Relaxed structures from a DFT study of N at the coincidence interface of Cu(111) with Ru(0001)

They can include metastable forms and reference structures, such as a clean host or a free molecule. Learned potentials proposed many of the starting structures, and made any amorphous part.

A slab (Cu91NRu48), relaxed in r2SCAN with the first 25 atoms held:
140
Lattice="8.8487 2.1895 0 -6.3205 6.5684 0 0 0 34.05" pbc="T T F"
Ru 1.866 1.82 12.896
Ru -0.639 2.51 12.896
Ru 6.286 2.876 12.884
Ru 3.737 3.631 12.874
Ru 1.248 4.398 12.884
Ru -1.245 5.075 12.879
Ru 5.706 5.415 12.874
Ru -3.764 5.81 12.884
Ru 3.176 6.228 12.874
Ru -6.305 6.564 12.896
Ru 0.625 6.947 12.879
Ru -1.93 7.631 12.879
Cu 0.414 1.442 15.114
Cu 5.542 1.466 15.132
Cu 0.399 5.747 15.132
Cu -2.17 5.871 15.132
Cu 3.009 1.429 15.15
Cu 1.751 3.516 15.176
Cu -0.872 3.696 15.15
Cu 6.798 3.752 15.176
Cu -4.779 5.815 15.176
Cu 1.633 7.959 15.15
Cu 4.342 3.646 15.269
Cu -3.458 3.742 15.269
Cu 2.887 5.697 15.269
Ru 3.355 2.167 6.508
Ru 0.825 2.894 6.508
Ru 7.783 3.257 6.508
Ru -1.701 3.62 6.508
Ru 5.252 3.989 6.511
Ru 2.725 4.72 6.511
Ru 0.197 5.448 6.504
Ru -2.332 6.179 6.505
Ru 4.623 6.544 6.511
Ru -4.858 6.911 6.508
Ru 2.096 7.274 6.508
Ru -0.435 8.003 6.505
Ru 1.883 1.803 8.612
Ru -0.644 2.53 8.612
Ru 6.307 2.897 8.607
Ru 3.779 3.628 8.605
Ru 1.254 4.356 8.606
Ru -1.276 5.083 8.599
Ru 5.676 5.448 8.605
Ru -3.804 5.814 8.606
Ru 3.151 6.181 8.604
Ru 0.622 6.912 8.599
Ru -1.91 7.642 8.599
Ru 2.518 8.736 8.612
Ru 3.36 2.169 10.775
Ru 0.832 2.905 10.78
Ru 7.784 3.26 10.781
Ru -1.692 3.628 10.775
Ru 5.254 3.987 10.788
Ru 2.727 4.732 10.787
Ru 0.2 5.46 10.753
Ru -2.32 6.183 10.753
Ru 4.635 6.547 10.787
Ru -4.848 6.913 10.78
Ru 2.099 7.28 10.775
Ru -0.433 8.002 10.754
Cu 1.68 0.731 17.213
Cu 0.392 2.89 17.215
Cu 8.014 2.884 17.212
Cu -0.878 5.096 17.228
Cu 0.419 7.25 17.23
Cu -2.094 7.297 17.23
Cu -2.122 2.916 17.258
Cu 2.961 2.895 17.256
Cu 5.52 2.888 17.271
Cu 1.643 5.048 17.27
Cu -3.397 5.137 17.271
Cu 4.206 5.088 17.314
Cu 2.929 7.26 17.258
Cu -0.856 2.155 19.3
Cu 1.67 2.173 19.3
Cu 4.211 2.171 19.316
Cu 6.751 2.151 19.31
Cu 0.389 4.347 19.31
Cu 5.474 4.349 19.332
Cu -2.127 4.36 19.315
Cu 2.932 4.351 19.331
Cu -5.9 6.545 19.299
Cu -0.854 6.543 19.304
Cu 1.674 6.532 19.314
Cu -3.379 6.566 19.31
Cu 4.204 6.551 19.333
Cu 0.409 1.428 21.366
Cu 2.936 1.437 21.374
Cu 5.467 1.43 21.37
Cu -3.386 3.62 21.389
Cu -0.865 3.613 21.373
Cu 1.665 3.622 21.376
Cu 4.201 3.623 21.39
Cu 6.731 3.612 21.377
Cu -4.646 5.813 21.38
Cu -2.125 5.811 21.379
Cu 0.404 5.808 21.374
Cu 2.937 5.811 21.388
Cu 1.68 7.993 21.378
Cu 1.671 0.696 23.436
Cu -2.128 2.884 23.44
Cu 0.402 2.885 23.434
Cu 2.929 2.891 23.441
Cu 5.464 2.887 23.442
Cu 7.995 2.885 23.436
Cu -0.863 5.072 23.435
Cu 1.667 5.079 23.439
Cu -2.126 7.27 23.437
Cu 0.403 7.262 23.437
Cu -3.389 5.074 23.455
Cu 4.193 5.079 23.46
Cu 2.937 7.267 23.456
Cu 1.663 2.149 25.485
Cu 6.73 2.143 25.485
Cu -0.864 2.152 25.485
Cu 4.196 2.161 25.486
Cu -2.131 4.333 25.51
Cu 0.403 4.34 25.484
Cu 2.925 4.348 25.513
Cu 5.463 4.35 25.508
Cu -5.911 6.53 25.51
Cu -3.402 6.531 25.504
Cu -0.873 6.527 25.483
Cu 1.671 6.52 25.504
Cu 4.194 6.531 25.531
Cu 0.406 1.44 27.526
Cu 5.457 1.419 27.523
Cu 2.934 1.457 27.517
Cu -0.848 3.591 27.525
Cu 1.642 3.602 27.526
Cu 4.202 3.585 27.534
Cu 6.752 3.583 27.518
Cu -2.113 5.818 27.529
Cu 0.363 5.783 27.515
Cu 1.639 7.99 27.532
Cu -3.304 3.549 27.654
Cu 2.833 5.753 27.653
Cu -4.649 5.902 27.655
N 4.192 6.526 28.574
